Relaxed structures from a DFT study of an ordered monolayer of the phosphonic acid C12H27O3P (R-PO(OH)2 → RPO3* + H2, R = dodecyl) on bare Cu(111)

They can include metastable forms, forms that only their symmetry keeps from distorting, and reference structures, such as a clean host or a free molecule. Many lattices were held, and may come from another functional. Learned potentials proposed many of the starting structures, and made any amorphous part.

A slab (24 C, 28 Cu, 50 H, 6 O and 2 P atoms), relaxed in rev-vdW-DF2 with the first 14 atoms held:
110
Lattice="-6.2938 6.5407 0 -3.7763 -2.1802 0 0 0 42" pbc="T T F"
Cu -3.776 -0.727 1
Cu -1.259 -0.727 1
Cu -5.035 1.453 1
Cu -2.518 1.453 1
Cu -8.811 3.634 1
Cu -6.294 3.634 1
Cu -3.776 3.634 1
Cu -2.518 -1.453 3.055
Cu -6.294 0.727 3.055
Cu -3.776 0.727 3.055
Cu -1.259 0.727 3.055
Cu -7.553 2.907 3.055
Cu -5.035 2.907 3.055
Cu -6.294 5.087 3.055
Cu -2.482 0.03 5.115
Cu -6.294 6.525 5.085
Cu -5.046 0.021 5.152
Cu -6.286 2.196 5.216
Cu -3.761 2.181 5.235
Cu -5.031 4.349 5.168
Cu -7.568 4.379 5.195
Cu -3.706 -0.753 6.993
Cu -8.861 3.639 7.165
Cu -2.471 1.392 7.302
Cu -5.019 1.462 7.301
Cu -3.766 3.632 7.283
Cu -6.357 3.651 7.264
O -6.082 4.908 8.847
O -3.521 -0.998 8.87
Cu -7.927 5.421 9.121
O -4.834 1.219 9.248
O -7.532 1.885 9.18
O -2.113 1.071 9.317
P -4.66 -0.238 9.665
P -4.894 4.753 9.951
O -8.339 3.94 10.522
H -5.989 2.871 10.936
C -5.392 3.706 11.338
C -4.261 -0.438 11.406
H -4.082 -1.522 11.526
H -3.289 0.05 11.586
H -4.436 3.271 11.689
H -2.567 2.081 11.946
H -7.027 4.906 12.093
C -5.337 0.053 12.381
H -5.234 1.141 12.533
C -6.094 4.459 12.475
H -5.451 5.287 12.819
H -7.012 2.676 13.294
H -1.654 0.422 13.551
C -1.474 1.501 13.721
C -6.434 3.548 13.655
H -4.218 -0.605 14.117
H -5.497 3.138 14.085
H -3.479 2.041 14.329
H -8.188 4.613 14.338
C -2.458 2.028 14.763
C -7.226 4.254 14.757
H -5.992 0.901 14.996
H -6.68 5.16 15.085
H -8.027 2.442 15.631
H -2.79 0.174 15.829
C -7.502 3.359 15.965
C -2.477 1.211 16.054
H -6.536 3.015 16.388
H -1.447 1.135 16.457
H -4.408 1.944 16.696
H -9.294 4.356 16.659
C -3.395 1.803 17.123
C -8.317 4.032 17.069
H -3.036 2.815 17.392
H -7.803 4.958 17.395
H -5.281 4.379 17.951
H -3.905 -0.048 18.12
C -8.55 3.127 18.279
C -3.5 0.947 18.384
H -7.57 2.807 18.686
H -2.484 0.762 18.787
H -6.577 6.267 18.998
H -5.371 1.8 19.059
C -9.364 3.782 19.395
C -4.366 1.577 19.474
H -8.865 4.717 19.715
H -3.937 2.556 19.764
H -6.282 4.115 20.286
H -4.968 -0.27 20.425
C -5.788 5.053 20.607
C -4.517 0.698 20.714
H -4.796 4.751 21
H -3.511 0.456 21.112
H -1.306 -0.562 21.348
H -6.36 1.585 21.423
C -6.6 5.694 21.733
C -5.354 1.338 21.82
H -9.892 4.459 22.044
H -4.901 2.304 22.112
H -7.241 3.835 22.629
H -2.18 1.667 22.755
C -6.768 4.782 22.949
C -5.505 0.45 23.056
H -5.767 4.505 23.331
H -4.5 0.205 23.449
H -2.306 -0.862 23.727
H -3.583 3.506 23.804
C -7.587 5.412 24.075
C -6.344 1.087 24.164
H -0.817 -0.207 24.446
H -5.889 2.026 24.518
H -7.698 4.723 24.927
H -2.67 2.595 25.03

A slab (24 C, 28 Cu, 50 H, 6 O and 2 P atoms), relaxed in rev-vdW-DF2 with the first 14 atoms held:
110
Lattice="-6.2938 6.5407 0 -3.7763 -2.1802 0 0 0 42" pbc="T T F"
Cu -3.776 -0.727 1
Cu -1.259 -0.727 1
Cu -5.035 1.453 1
Cu -2.518 1.453 1
Cu -8.811 3.634 1
Cu -6.294 3.634 1
Cu -3.776 3.634 1
Cu -2.518 -1.453 3.055
Cu -6.294 0.727 3.055
Cu -3.776 0.727 3.055
Cu -1.259 0.727 3.055
Cu -7.553 2.907 3.055
Cu -5.035 2.907 3.055
Cu -6.294 5.087 3.055
Cu -5.072 0.032 5.126
Cu -6.302 6.519 5.081
Cu -2.48 0.037 5.154
Cu -6.282 2.215 5.2
Cu -3.748 2.183 5.201
Cu -5.038 4.337 5.16
Cu -7.54 4.37 5.22
Cu -3.846 -0.76 6.98
Cu -8.892 3.625 7.126
Cu -4.995 1.495 7.219
Cu -3.757 3.649 7.196
Cu -1.319 -0.711 7.35
Cu -6.329 3.612 7.518
Cu -2.465 1.544 7.594
O -2.835 -0.723 8.676
O -5.736 5.033 8.838
O -4.104 1.462 9.005
O -7.074 2.227 8.951
O -1.473 1.427 9.364
P -3.935 -0.001 9.56
P -8.269 2.784 9.861
O -7.957 4.097 10.484
H -5.427 2.914 10.74
C -4.841 3.747 11.158
C -3.438 -0.121 11.275
H -3.163 -1.189 11.356
H -2.498 0.438 11.391
H -3.854 3.342 11.454
H -5.52 0.208 11.856
H -6.498 4.853 11.976
C -4.509 0.28 12.3
C -5.544 4.436 12.34
H -4.379 1.338 12.577
H -8.701 3.102 12.683
H -6.38 2.611 13.169
H -0.879 0.535 13.279
C -5.822 3.502 13.516
C -4.454 -0.593 13.557
H -4.863 3.126 13.928
H -3.425 -0.58 13.969
H -2.684 2.083 14.198
H -7.592 4.513 14.237
C -5.439 -0.133 14.631
C -6.61 4.186 14.635
H -5.2 0.908 14.918
H -6.084 5.111 14.945
H -7.339 2.359 15.541
H -1.994 0.147 15.623
C -1.683 1.176 15.886
C -6.824 3.289 15.854
H -5.836 2.971 16.246
H -4.43 -1.092 16.29
H -3.623 1.869 16.551
H -8.616 4.245 16.602
C -2.605 1.734 16.971
C -7.617 3.951 16.981
H -6.036 0.567 17.253
H -7.116 4.892 17.281
H -4.497 4.284 17.9
H -3.095 -0.131 17.958
C -2.693 0.865 18.225
C -7.785 3.05 18.205
H -1.672 0.684 18.618
H -6.783 2.764 18.584
H -4.565 1.695 18.925
H -9.59 3.973 18.96
C -3.554 1.483 19.327
C -8.586 3.693 19.336
H -3.131 2.466 19.612
H -8.1 4.642 19.638
H -4.12 -0.372 20.286
H -5.441 4.017 20.253
C -3.68 0.604 20.569
C -4.964 4.969 20.558
H -7.735 2.514 20.937
H -2.667 0.376 20.958
H -5.529 1.462 21.295
H -6.781 5.866 21.315
C -4.516 1.233 21.683
C -5.772 5.601 21.691
H -4.075 2.206 21.969
H -9.078 4.376 21.991
H -5.076 -0.628 22.625
H -6.375 3.739 22.603
C -4.642 0.344 22.921
C -5.914 4.695 22.913
H -3.63 0.119 23.307
H -4.906 4.437 23.29
H -6.503 1.196 23.674
H -7.75 5.576 23.693
C -5.485 0.966 24.032
C -6.735 5.319 24.04
H -5.041 1.909 24.39
H -6.266 6.247 24.407
H -5.58 0.289 24.895
H -6.838 4.632 24.894

A slab (24 C, 28 Cu, 50 H, 6 O and 2 P atoms), relaxed in rev-vdW-DF2 with the first 14 atoms held:
110
Lattice="-6.2938 6.5407 0 -3.7763 -2.1802 0 0 0 42" pbc="T T F"
Cu -3.776 -0.727 1
Cu -1.259 -0.727 1
Cu -5.035 1.453 1
Cu -2.518 1.453 1
Cu -8.811 3.634 1
Cu -6.294 3.634 1
Cu -3.776 3.634 1
Cu -2.518 -1.453 3.055
Cu -6.294 0.727 3.055
Cu -3.776 0.727 3.055
Cu -1.259 0.727 3.055
Cu -7.553 2.907 3.055
Cu -5.035 2.907 3.055
Cu -6.294 5.087 3.055
Cu -5.044 -0.01 5.136
Cu -6.301 2.178 5.12
Cu -7.575 4.372 5.139
Cu -2.51 0.028 5.163
Cu -3.771 2.204 5.18
Cu -4.991 4.392 5.182
Cu -6.283 6.529 5.189
Cu -5.047 1.487 7.133
Cu -6.284 3.608 7.054
Cu -3.803 -0.785 7.166
Cu -1.261 -0.711 7.22
Cu -2.534 1.444 7.323
Cu -3.789 3.658 7.416
Cu -8.782 3.671 7.471
O -3.715 0.439 8.681
O -5.489 4.27 8.726
O -6.135 0.87 8.765
O -7.913 4.936 8.92
P -4.932 0.404 9.738
P -6.718 4.316 9.792
O -1.402 1.224 10.277
O -7.055 2.966 10.308
H -4.532 2.612 10.627
H -9.815 4.26 10.642
C -4.523 1.588 11.033
C -6.203 5.446 11.082
H -3.469 1.339 11.262
H -5.223 5.056 11.406
H -1.88 -0.66 11.86
H -6.466 1.607 11.978
C -7.201 5.521 12.237
C -5.42 1.438 12.27
H -5.344 0.404 12.653
H -7.365 4.511 12.656
H -3.976 -1.269 12.879
H -4.99 3.447 12.953
C -0.409 -0.077 13.331
C -5.048 2.427 13.378
H -9.509 3.916 13.723
H -4.034 2.199 13.761
H -2.362 0.461 14.074
H -7.054 2.684 14.136
C -1.401 0.082 14.478
C -6.053 2.426 14.533
H -1.628 -0.912 14.91
H -6.147 1.402 14.943
H -4.452 -0.174 15.155
H -5.547 4.406 15.243
C -4.694 -1.164 15.587
C -5.693 3.392 15.662
H -3.743 -1.55 16.003
H -4.714 3.103 16.093
H -2.886 1.566 16.29
H -7.713 3.759 16.343
C -1.936 1.184 16.713
C -6.74 3.454 16.775
H -2.178 0.19 17.138
H -6.9 2.44 17.189
H -5.014 0.931 17.414
H -6.186 5.42 17.489
C -5.252 -0.066 17.835
C -6.367 4.411 17.907
H -4.302 -0.445 18.261
H -5.402 4.094 18.35
H -3.459 2.637 18.524
H -8.383 4.839 18.572
C -2.507 2.265 18.953
C -7.422 4.505 19.011
H -2.739 1.266 19.372
H -7.615 3.496 19.423
H -0.531 -0.084 19.732
H -5.615 2.017 19.664
C -5.839 1.016 20.08
C -7.026 5.449 20.146
H -4.884 0.647 20.503
H -6.066 5.109 20.583
H -2.734 -0.622 20.826
H -4.046 3.709 20.782
C -6.869 1.15 21.202
C -1.778 -0.982 21.256
H -3.323 2.328 21.61
H -8.285 4.551 21.662
H -6.187 3.069 21.924
H -1.139 0.949 21.983
C -6.416 2.069 22.337
C -1.354 -0.055 22.395
H -5.462 1.689 22.749
H -6.691 6.124 22.817
H -3.352 0.437 23.129
H -4.623 4.772 23.091
C -2.388 0.062 23.514
C -7.438 2.201 23.466
H -3.865 3.405 23.938
H -2.581 -0.917 23.984
H -2.051 0.755 24.303
H -7.082 2.888 24.252

A slab (12 C, 16 Cu, 25 H, 3 O and 1 P atoms), relaxed in rev-vdW-DF2 with the first 8 atoms held:
57
Lattice="5.035 0 0 2.5175 4.3604 0 0 0 42" pbc="T T F"
Cu 2.518 1.453 1
Cu 5.035 1.453 1
Cu 3.776 3.634 1
Cu 6.294 3.634 1
Cu 1.259 0.727 3.055
Cu 3.776 0.727 3.055
Cu 2.518 2.907 3.055
Cu 5.035 2.907 3.055
Cu 7.548 4.358 5.118
Cu 2.492 0.02 5.185
Cu 1.285 2.195 5.169
Cu 3.773 2.153 5.163
Cu 5.093 1.461 7.142
Cu 3.751 3.553 7.159
Cu 6.24 3.671 7.18
Cu 2.527 1.436 7.94
O 5.762 1.266 9.048
O 3.264 3.07 9.104
O 6.075 4.335 9.157
P 2.531 4.352 9.597
C 0.158 0.068 11.389
H 5.056 2.226 11.355
H 3.755 4.295 11.581
H 2.157 3.556 11.826
H 3.604 1.432 11.97
C 4.709 1.392 11.993
H 1.297 1.5 13.409
C 5.227 1.578 13.421
H 5.149 3.738 13.395
H 4.877 0.744 14.061
C 4.834 2.909 14.059
H 3.731 2.98 14.128
H 2.848 0.916 15.407
H 6.554 3.043 15.36
C 5.452 3.115 15.442
C 2.566 0.089 16.087
H 5.148 2.286 16.11
H 1.465 0.153 16.197
H 4.327 0.246 17.333
C 3.226 0.304 17.448
H 3.124 2.467 17.425
C 2.858 1.634 18.104
H 5.47 3.833 18.126
H 1.758 1.689 18.228
H 4.631 1.796 19.332
C 3.532 1.845 19.459
H 3.428 4.008 19.465
H 3.272 1.006 20.132
C 3.159 3.165 20.131
H 2.059 3.218 20.25
H 4.922 3.317 21.373
H 1.191 1.18 21.533
C 3.823 3.363 21.494
C 0.916 0.318 22.163
H 3.557 2.517 22.154
H 4.863 0.368 22.332
H 1.412 0.442 23.139

A slab (12 C, 16 Cu, 25 H, 3 O and 1 P atoms), relaxed in rev-vdW-DF2 with the first 8 atoms held:
57
Lattice="5.035 0 0 2.5175 4.3604 0 0 0 42" pbc="T T F"
Cu 2.518 1.453 1
Cu 5.035 1.453 1
Cu 3.776 3.634 1
Cu 6.294 3.634 1
Cu 1.259 0.727 3.055
Cu 3.776 0.727 3.055
Cu 2.518 2.907 3.055
Cu 5.035 2.907 3.055
Cu 2.521 4.358 5.123
Cu 2.541 0.018 5.179
Cu 1.261 2.151 5.158
Cu 3.749 2.194 5.171
Cu 4.972 1.424 7.147
Cu 6.354 3.573 7.151
Cu 3.801 3.699 7.182
Cu 2.523 1.43 7.927
O 4.315 1.61 9.074
O 6.522 2.899 9.067
O 4.301 4.166 9.161
P 5.054 2.878 9.598
H 5.228 0.613 11.313
C 5.153 2.778 11.407
H 6.195 3.044 11.653
H 4.509 3.563 11.839
H 3.71 1.252 11.941
C 4.807 1.394 11.972
C 5.334 1.218 13.397
H 1.404 1.31 13.379
H 2.738 3.415 13.367
H 4.976 2.047 14.038
C 7.473 4.245 14.038
H 6.371 4.175 14.125
H 4.179 4.092 15.309
H 2.965 1.871 15.375
C 3.077 4.032 15.409
H 5.31 0.503 16.083
C 2.703 2.701 16.06
H 1.603 2.649 16.185
H 4.48 2.526 17.28
H 3.264 0.314 17.387
C 3.381 2.476 17.41
C 3.011 1.149 18.07
H 3.124 3.309 18.094
H 1.912 1.101 18.205
H 4.797 0.976 19.279
C 3.698 0.932 19.417
H 6.102 3.13 19.423
H 3.45 1.773 20.093
C 5.843 3.974 20.092
H 4.743 3.927 20.22
H 2.581 3.813 21.318
C 6.518 3.772 21.45
H 1.356 1.594 21.492
H 3.744 0.26 22.112
C 6.128 2.459 22.124
H 5.041 2.414 22.304
H 1.598 2.334 23.094

A slab (12 C, 20 Cu, 25 H, 3 O and 1 P atoms), relaxed in rev-vdW-DF2 with the first 10 atoms held:
61
Lattice="-5.035 4.3604 0 -3.7763 -2.1802 0 0 0 42" pbc="T T F"
Cu -3.776 -0.727 1
Cu -1.259 -0.727 1
Cu -7.552 1.453 1
Cu -5.035 1.453 1
Cu -2.518 1.453 1
Cu -2.518 -1.453 3.055
Cu -6.294 0.727 3.055
Cu -3.776 0.727 3.055
Cu -1.259 0.727 3.055
Cu -5.035 2.907 3.055
Cu -2.548 -0.008 5.109
Cu -6.284 2.143 5.114
Cu -5.03 4.347 5.098
Cu -3.783 2.128 5.219
Cu -5.057 -0.008 5.262
Cu -6.324 3.605 7.025
Cu -3.778 -0.727 7.237
Cu -7.516 1.385 7.156
Cu -2.508 1.414 7.387
Cu -5.052 1.456 7.508
O -8.173 2.354 8.754
O -1.831 0.195 8.948
O -5.48 2.325 9.331
P -5.583 3.852 9.514
H -3.6 -0.182 10.805
H -5.33 -0.379 11.076
C -0.42 -0.042 11.249
C -4.338 -0.705 11.441
H -8.25 1.774 11.604
H -1.195 -0.594 11.813
H -3.572 1.752 12.478
H -5.305 1.539 12.744
C -4.159 -0.286 12.899
C -4.31 1.219 13.11
H -3.163 -0.61 13.261
H -4.896 -0.821 13.532
H -7.332 1.506 14.182
H -5.29 3.465 14.452
C -4.137 1.637 14.57
C -4.291 3.139 14.805
H -3.141 1.312 14.929
H -4.873 1.093 15.195
H -2.293 -0.943 15.897
H -4.022 -1.181 16.173
C -4.113 3.54 16.268
C -3.02 -1.502 16.519
H -6.889 1.038 16.618
H -4.842 2.984 16.89
H -2.306 0.956 17.631
H -4.03 0.693 17.914
C -2.838 -1.113 17.985
C -3.021 0.38 18.251
H -6.866 2.936 18.325
H -3.556 -1.685 18.606
H -6.108 0.678 19.385
C -2.837 0.762 19.721
H -4.057 2.571 19.695
H -1.825 0.459 20.05
C -3.039 2.254 19.978
H -3.545 0.178 20.338
H -6.668 0.33 21.039

A slab (12 C, 20 Cu, 25 H, 3 O and 1 P atoms), relaxed in rev-vdW-DF2 with the first 10 atoms held:
61
Lattice="-5.035 4.3604 0 -3.7763 -2.1802 0 0 0 42" pbc="T T F"
Cu -3.776 -0.727 1
Cu -1.259 -0.727 1
Cu -7.552 1.453 1
Cu -5.035 1.453 1
Cu -2.518 1.453 1
Cu -2.518 -1.453 3.055
Cu -6.294 0.727 3.055
Cu -3.776 0.727 3.055
Cu -1.259 0.727 3.055
Cu -5.035 2.907 3.055
Cu -3.787 2.135 5.088
Cu -6.263 2.185 5.133
Cu -5.062 4.342 5.142
Cu -2.526 -0.05 5.177
Cu -5.044 0.009 5.229
Cu -7.507 1.329 7
Cu -2.579 1.386 7.184
Cu -3.843 -0.759 7.294
Cu -6.303 3.601 7.305
Cu -4.925 1.364 8.006
O -6.771 2.071 8.726
O -0.417 0.237 9.025
P -7.996 1.675 9.648
O -4.308 2.329 9.717
H -2.153 0.025 10.713
H -3.863 -0.201 11.081
C -7.71 2.353 11.292
C -2.846 -0.488 11.404
H -6.689 2.038 11.578
H -4.632 4.011 11.972
H -5.847 -0.154 12.37
H -3.787 1.784 12.704
C -2.604 -0.018 12.84
C -2.773 1.487 13.035
H -1.586 -0.316 13.162
H -3.298 -0.552 13.52
H -5.79 1.794 14.082
H -7.51 1.546 14.41
C -2.551 1.916 14.486
C -6.496 1.234 14.728
H -5.312 -0.573 14.808
H -3.253 1.362 15.141
H -5.757 3.706 15.806
H -2.441 -0.922 16.121
C -6.278 1.638 16.186
C -6.46 3.133 16.443
H -5.261 1.332 16.503
H -6.977 1.069 16.829
H -4.495 -0.94 17.552
H -2.435 0.952 17.855
C -6.254 3.523 17.906
C -1.418 0.653 18.179
H -5.236 3.226 18.225
H -6.951 2.94 18.54
H -4.519 0.955 19.316
H -6.238 0.647 19.642
C -1.222 1.032 19.647
C -5.214 0.341 19.914
H -3.979 -1.441 19.964
H -1.917 0.438 20.27
H -5.058 0.594 20.974

A slab (12 C, 20 Cu, 25 H, 3 O and 1 P atoms), relaxed in rev-vdW-DF2 with the first 10 atoms held:
61
Lattice="-5.035 4.3604 0 -3.7763 -2.1802 0 0 0 42" pbc="T T F"
Cu -3.776 -0.727 1
Cu -1.259 -0.727 1
Cu -7.552 1.453 1
Cu -5.035 1.453 1
Cu -2.518 1.453 1
Cu -2.518 -1.453 3.055
Cu -6.294 0.727 3.055
Cu -3.776 0.727 3.055
Cu -1.259 0.727 3.055
Cu -5.035 2.907 3.055
Cu -5.048 -0.001 5.112
Cu -2.507 -0.01 5.081
Cu -5.028 4.325 5.115
Cu -3.824 2.175 5.25
Cu -6.309 2.119 5.253
Cu -3.728 -0.712 7.034
Cu -2.546 1.502 7.16
Cu -6.253 3.559 7.166
Cu -5.01 1.403 7.513
Cu -7.57 1.476 7.51
O -1.735 0.435 8.625
O -4.418 0.425 9.249
O -8.118 2.502 9.238
P -4.399 -1.097 9.537
C -1.188 0.73 11.213
H -2.267 0.961 11.187
H -1.091 -0.367 11.303
H -4.305 1.335 11.703
H -3.201 -0.849 12.338
C -4.299 -0.738 12.392
H -5.78 0.832 12.523
C -4.677 0.736 12.556
H -4.604 -1.272 13.311
H -4.097 3.393 13.36
H -3.055 1.179 13.923
C -4.158 1.291 13.882
H -5.622 2.869 14.089
C -4.522 2.748 14.154
H -4.549 0.665 14.708
H -2.7 -1.199 15.082
C -4.039 3.224 15.525
H -6.716 0.915 15.589
H -4.236 -1.737 15.771
C -8.173 2.493 15.848
H -4.463 2.562 16.305
H -2.604 0.697 16.775
C -2.677 -1.414 17.234
H -6.614 2.823 17.316
H -4.147 0.156 17.443
C -3.05 0.035 17.542
H -8.15 2.282 18.004
H -6.326 0.426 18.432
C -2.615 0.508 18.929
H -1.518 0.394 19.031
H -4.098 2.072 19.091
C -3.002 1.961 19.207
H -3.061 -0.15 19.701
C -6.359 0.27 20.592
H -5.27 0.176 20.732
H -6.626 1.329 20.745
H -3.072 1.863 21.386
